Relaxed surfaces of Co3Al5O12 (R3)

Miller indices refer to the conventional cell with roughly a = 4.8 Å, c = 26.0 Å. A slab's termination, or an adsorbate's site, needn't be the most stable one. Unless it was free, the lattice is the bulk crystal's, which may come from another functional.

A (0001) slab (10 Al, 6 Co and 24 O atoms), relaxed in r2SCAN with the first 20 atoms held:
40
Lattice="4.7604 0 0 -2.3802 4.1226 0 0 0 30.9746" pbc="T T F"
Al 2.38 1.374 11.353
O 1.463 0.008 12.217
O 4.022 1.263 12.217
O 1.655 2.852 12.217
Al 0 2.748 13.06
Al 0 0 13.568
O 0.709 1.491 14.369
O -1.444 2.763 14.369
O 0.735 3.991 14.369
Co 2.38 1.374 15.306
Al 0 2.748 15.668
O 1.684 0.1 16.555
O 3.832 1.408 16.555
O 1.625 2.615 16.555
Co 0 0 17.453
Al 2.38 1.374 17.841
O 3.309 0.03 18.719
O 0.752 1.242 18.719
O 3.08 2.851 18.719
Co 0 2.748 19.62
Al 0 0 7.793
O -0.812 1.487 7.884
O 1.499 2.676 7.884
O -0.686 4.082 7.884
Co 2.38 1.374 8.864
Al 0 2.748 8.99
O 3.09 0.069 10.051
O 0.895 1.412 10.051
O 3.156 2.641 10.051
Co 0 0 10.966
Al 0 0 20.007
O -0.743 1.47 20.887
O 1.479 2.744 20.887
O -0.736 4.031 20.887
Al 2.38 1.374 21.85
Al 0 2.748 22.132
O 3.11 0.049 23.028
O 0.868 1.405 23.028
O 3.163 2.669 23.028
Co 0 0 23.586

A (0001) slab (10 Al, 6 Co and 24 O atoms), relaxed in r2SCAN with the first 20 atoms held:
40
Lattice="4.7604 0 0 -2.3802 4.1226 0 0 0 30.9448" pbc="T T F"
Al 2.38 1.374 11.325
O 1.452 0.034 12.212
O 4.005 1.24 12.212
O 1.684 2.848 12.212
Co 0 2.748 13.11
Al 0 0 13.498
O 0.7 1.477 14.376
O -1.451 2.778 14.376
O 0.752 3.99 14.376
Co 2.38 1.374 15.277
Al 0 2.748 15.668
O 1.655 0.103 16.532
O 3.843 1.382 16.532
O 1.642 2.637 16.532
Al 0 0 17.376
Al 2.38 1.374 17.883
O 3.317 0.015 18.684
O 0.735 1.243 18.684
O 3.089 2.865 18.684
Co 0 2.748 19.621
Al 0 0 7.81
O -0.804 1.479 7.895
O 1.501 2.687 7.895
O -0.697 4.079 7.895
Al 2.38 1.374 8.74
Al 0 2.748 9.033
O 3.101 0.093 10.032
O 0.91 1.39 10.032
O 3.129 2.639 10.032
Co 0 0 10.966
Al 0 0 19.976
O -0.711 1.466 20.877
O 1.466 2.774 20.877
O -0.755 4.005 20.877
Co 2.38 1.374 21.862
Al 0 2.748 22.1
O 3.092 0.058 23.025
O 0.885 1.416 23.025
O 3.164 2.648 23.025
Co 0 0 23.524

A (10-14) slab (15 Al, 9 Co and 36 O atoms), relaxed in r2SCAN with the first 20 atoms held:
60
Lattice="4.7604 0 0 0 10.2557 0 0 0 23.12" pbc="T T F"
O 0.752 1.722 10.504
O 1.642 4.267 10.49
O 0.735 6.832 10.514
O 1.625 9.415 10.505
Al 2.38 6.085 10.833
Al 2.38 0.91 10.863
Al 0 3.479 10.86
Al 0 8.595 10.867
O 3.309 2.372 11.527
O 3.832 10.061 11.523
O 3.843 4.94 11.55
O 3.317 7.49 11.551
Co 0 1.319 12.23
Co 2.38 3.885 12.23
Co 2.38 9.026 12.221
Al 0 6.393 12.265
O 1.684 0.507 12.628
O 0.7 3.069 12.626
O 1.655 5.625 12.63
O 0.709 8.172 12.625
O 3.997 2.162 7.007
O 3.129 4.706 7.045
O 3.983 7.29 7.009
O 3.143 9.853 7
Al 4.621 3.853 7.448
Al 2.513 1.259 7.459
Al 2.509 6.383 7.475
Al 4.622 8.957 7.462
O 0.937 0.184 7.912
O 0.931 5.303 7.945
O 1.433 7.874 7.912
O 1.448 2.742 7.952
Co 0.009 1.689 8.706
Co 0.001 6.84 8.705
Co 2.365 9.385 8.709
Al 2.353 4.196 8.753
O 3.088 0.869 9.165
O 4.024 3.423 9.169
O 3.089 5.991 9.173
O 4.05 8.568 9.17
O 3.146 3.931 13.945
O 4.006 6.463 13.948
O 3.131 9.047 13.923
O 3.995 1.369 13.951
Al 2.35 0.562 14.383
Al 0.04 3.133 14.381
Al 2.335 5.71 14.393
Al 0.01 8.287 14.363
O 1.442 2.013 15.01
O 0.928 4.59 15.013
O 1.449 7.179 15.078
O 0.936 9.677 15.091
Co 4.659 0.975 15.629
Co 2.477 3.523 15.616
Co 4.658 6.088 15.636
Al 2.478 8.64 15.627
O 3.099 0.077 16.039
O 4.025 2.666 16.042
O 3.114 5.219 16.048
O 3.963 7.766 16.046

A (11-20) slab (25 Al, 15 Co and 60 O atoms), relaxed in r2SCAN with the first 32 atoms held:
100
Lattice="8.2452 0 0 2.7484 8.6582 0 0 0 25.4052" pbc="T T F"
O 8.347 1.083 11.018
O 5.613 5.392 11.027
O 2.616 1.083 11.07
O 8.114 5.392 11.053
O 5.527 1.083 11.247
O 2.763 5.392 11.255
O 4.13 3.239 11.781
O 9.654 7.577 11.77
O 6.737 7.577 11.943
O 1.263 3.239 11.96
O 6.974 3.239 11.974
O 4.222 7.577 12.002
Al 2.748 0.205 12.698
Co 8.245 1.984 12.698
Al 5.497 2.376 12.698
Al 2.748 4.083 12.698
Al 8.245 4.59 12.698
Co 5.497 6.329 12.698
Al 2.748 6.691 12.698
Co 8.245 8.476 12.698
O 4.225 1.083 13.398
O 3.991 5.392 13.433
O 9.736 5.392 13.408
O 6.739 1.083 13.45
O 1.404 1.083 13.627
O 6.886 5.392 13.635
O 8.253 3.239 14.161
O 5.531 7.577 14.151
O 5.386 3.239 14.34
O 2.615 7.577 14.323
O 2.852 3.239 14.354
O 8.345 7.577 14.382
O 4.141 3.222 7.04
O 9.601 7.543 7.042
O 1.234 3.317 7.245
O 7.003 3.223 7.287
O 4.252 7.561 7.28
O 6.738 7.568 7.25
Al 5.445 2.529 7.94
Al 2.815 3.895 7.91
Co 8.284 8.335 7.939
Al 2.763 0.1 8.014
Co 8.236 2.061 7.992
Al 8.262 4.475 7.994
Co 5.491 6.374 7.991
Al 2.707 6.862 7.958
O 4.226 1.076 8.566
O 6.714 1.108 8.626
O 3.915 5.42 8.581
O 9.739 5.42 8.553
O 1.433 1.078 8.847
O 6.92 5.38 8.861
O 5.525 7.537 9.448
O 8.257 3.211 9.454
O 2.849 3.24 9.628
O 5.367 3.271 9.616
O 2.601 7.615 9.605
O 8.336 7.605 9.643
Al 6.857 0.251 10.287
Co 4.12 1.986 10.307
Al 1.398 2.355 10.336
Al 6.849 4.087 10.336
Al 4.1 4.615 10.275
Co 9.622 6.339 10.3
Al 6.892 6.669 10.338
Co 4.116 8.476 10.333
Al 4.141 4.574 15.047
Al 6.892 0.178 15.059
Co 4.112 1.975 15.07
Al 1.37 2.392 15.104
Al 6.885 4.072 15.112
Co 9.617 6.326 15.057
Al 6.861 6.716 15.108
Co 4.121 8.469 15.094
O 2.612 1.088 15.788
O 8.341 1.098 15.759
O 5.601 5.414 15.77
O 8.109 5.399 15.786
O 2.77 5.376 15.92
O 5.528 1.048 15.952
O 9.685 7.556 16.549
O 4.137 3.218 16.585
O 1.285 3.201 16.796
O 6.975 3.239 16.794
O 4.23 7.563 16.841
O 6.712 7.57 16.773
Al 2.718 0.322 17.438
Al 5.522 2.261 17.397
Al 2.732 4.159 17.389
Al 2.765 6.574 17.371
Co 8.25 8.524 17.397
Co 8.296 1.827 17.466
Al 8.201 4.742 17.474
Co 5.522 6.165 17.469
O 4.257 1.04 18.118
O 9.763 5.339 18.125
O 3.97 5.356 18.128
O 6.743 1.071 18.152
O 1.365 1.015 18.351
O 6.822 5.344 18.37

A (01-18) slab (25 Al, 15 Co and 60 O atoms), relaxed in r2SCAN with the first 40 atoms held:
100
Lattice="4.7604 0 0 0 13.9937 0 0 0 26.7763" pbc="T T F"
Co 0 6.283 11.138
Co 0 9.782 11.14
Al 0 13.24 11.088
Co 0 2.795 11.152
O 0.735 1.033 11.347
O 4.022 11.551 11.344
O 4.005 4.542 11.365
O 0.752 8.042 11.364
O 3.317 0.068 12.107
O 1.452 3.594 12.111
O 3.309 7.089 12.114
O 1.463 10.565 12.121
O 4.064 2.566 12.921
O 0.7 6.067 12.92
O 4.036 9.561 12.912
O 0.709 13.062 12.894
Al 0 0.86 13.137
Al 0 4.363 13.143
Al 0 7.865 13.148
Al 0 11.395 13.187
Al 2.38 10.001 13.639
Co 2.38 3.044 13.689
Co 2.38 6.544 13.69
Co 2.38 13.55 13.703
O 1.625 1.303 13.916
O 3.132 4.803 13.915
O 1.642 8.313 13.895
O 3.115 11.788 13.898
O 3.832 0.356 14.662
O 0.929 3.851 14.665
O 3.843 7.326 14.672
O 0.936 10.823 14.658
O 3.089 9.823 15.445
O 3.08 2.828 15.47
O 1.655 6.322 15.463
O 1.684 13.321 15.472
Al 2.38 1.125 15.694
Al 2.38 4.627 15.698
Al 2.38 8.156 15.738
Al 2.38 11.615 15.687
O 1.103 3.077 7.079
O 1.462 9.993 7.099
O 3.622 1.393 7.455
O 0.631 5.825 7.725
O 4.003 9.018 7.774
O 0.602 12.594 7.759
Al 0.09 10.764 7.985
Al 2.313 2.379 8.099
Al 0.156 4.093 8.086
Al 4.692 0.276 8.154
Al 0.036 7.502 8.229
O 3.148 4.234 8.574
Co 2.294 6.017 8.609
Co 2.387 9.562 8.552
Co 2.223 12.992 8.637
O 3.136 11.282 8.702
O 1.515 0.765 8.818
O 1.676 7.805 8.823
O 0.908 3.369 9.595
O 3.807 6.812 9.571
O 0.931 10.341 9.577
O 3.759 13.74 9.609
O 3.128 2.311 10.307
O 1.701 5.806 10.364
O 3.104 9.312 10.385
O 1.645 12.771 10.372
Al 2.394 3.999 10.515
Al 2.39 0.701 10.617
Al 2.397 7.635 10.61
Al 2.394 11.072 10.593
Co 4.747 3.333 16.236
Al 4.749 6.707 16.174
Co 4.751 10.328 16.254
Co 4.739 13.785 16.257
O 0.749 1.57 16.411
O 4.018 5.067 16.419
O 0.729 8.542 16.389
O 3.998 12.053 16.48
O 3.326 0.622 17.242
O 1.447 4.103 17.193
O 1.437 11.129 17.214
O 3.326 7.584 17.252
O 4.02 10.037 18.025
Al 0.171 1.501 18.132
O 3.994 3.052 18.089
O 0.663 6.629 18.056
Al 0.143 8.469 18.106
O 0.611 13.629 18.11
Al 4.7 11.842 18.342
Al 0.033 4.861 18.436
Co 2.352 6.957 18.716
Co 2.363 13.952 18.683
Al 2.289 3.592 18.814
Co 2.264 10.593 18.797
O 1.707 1.765 18.993
O 3.168 5.336 18.956
O 1.635 8.72 19.039
O 3.064 12.292 18.968
O 0.982 4.27 19.746
O 0.897 11.237 19.697
